Relaxed structures: Si/Si0.375Ge0.625 on Si0.25Ge0.75(001)

Each layer is strained to the substrate's lattice, and an alloy is one quasirandom cell.

A superlattice of the two layers (Ge28Si68), relaxed in r2SCAN:
96
Lattice="7.9139 0 0 0 7.9139 0 0 0 32.5249" pbc="T T T"
Si 3.963 3.981 0.649
Si 7.907 3.958 0.664
Si 3.957 7.889 0.66
Si 7.912 7.911 0.675
Si 1.981 0.001 1.985
Si 1.981 3.955 1.973
Si 5.931 3.967 1.985
Si 5.931 7.903 1.988
Si 1.981 1.98 3.31
Si 5.932 1.979 3.305
Si 1.978 5.933 3.308
Si 5.935 5.934 3.322
Si 3.957 1.979 4.639
Si 7.912 1.979 4.635
Si 0.002 5.934 4.642
Si 3.954 5.934 4.642
Si 0 0.001 5.966
Si 3.956 0 5.968
Si 0 3.955 5.968
Si 3.956 3.956 5.969
Si 1.978 0.001 7.296
Si 5.935 0 7.295
Si 1.978 3.956 7.296
Si 5.935 3.957 7.295
Si 1.978 1.978 8.623
Si 5.935 1.979 8.624
Si 1.978 5.935 8.623
Si 5.935 5.935 8.624
Si 0.001 1.979 9.951
Si 3.956 1.979 9.951
Si 0 5.935 9.951
Si 3.957 5.935 9.952
Si 0 0.001 11.277
Si 3.957 0.001 11.279
Si 0.002 3.957 11.28
Si 3.955 3.956 11.282
Si 1.978 -0.001 12.605
Si 5.937 0.003 12.605
Si 1.978 3.958 12.615
Si 5.937 3.955 12.605
Si 1.975 1.973 13.938
Si 5.939 1.979 13.939
Si 1.977 5.942 13.943
Si 5.938 5.936 13.925
Si 0.002 1.975 15.272
Si 3.956 1.974 15.26
Si 3.967 5.941 15.257
Si 7.905 5.941 15.26
Si 3.982 0 16.593
Si 0 3.965 16.575
Si 3.959 3.959 16.566
Si 7.891 7.908 16.601
Si 5.935 0.018 17.946
Ge 5.934 3.937 17.942
Ge 1.983 3.99 17.94
Ge 1.983 7.883 17.954
Ge 1.979 1.985 19.337
Si 5.936 1.954 19.307
Ge 5.91 5.961 19.341
Si 2.005 5.93 19.361
Ge 3.992 1.979 20.711
Ge 7.879 1.979 20.72
Ge 0.026 5.933 20.731
Si 3.935 5.933 20.721
Ge 0.005 0.004 22.149
Ge 3.984 3.98 22.126
Ge 3.951 7.89 22.107
Ge 7.887 3.952 22.167
Si 5.922 3.964 23.539
Ge 5.921 7.905 23.539
Ge 1.993 0.028 23.565
Ge 1.993 3.93 23.564
Ge 5.904 2.006 24.931
Ge 5.906 5.906 24.939
Si 2.01 1.976 24.962
Ge 2.005 5.939 24.97
Ge 0.023 1.98 26.331
Si 3.936 1.98 26.329
Si 3.969 5.934 26.352
Ge 7.899 5.935 26.356
Si 3.984 0.005 27.667
Si 7.888 0.002 27.716
Si 0.004 3.956 27.705
Si 3.953 3.953 27.655
Si 5.923 0.027 29.044
Ge 5.923 3.928 29.044
Ge 1.991 7.883 29.044
Ge 1.992 3.989 29.053
Ge 1.984 1.976 30.439
Si 5.928 1.952 30.419
Ge 5.903 5.962 30.43
Si 2.011 5.939 30.46
Ge 3.988 1.972 31.832
Ge 7.882 1.972 31.822
Ge 0.021 5.94 31.819
Si 3.938 5.94 31.827
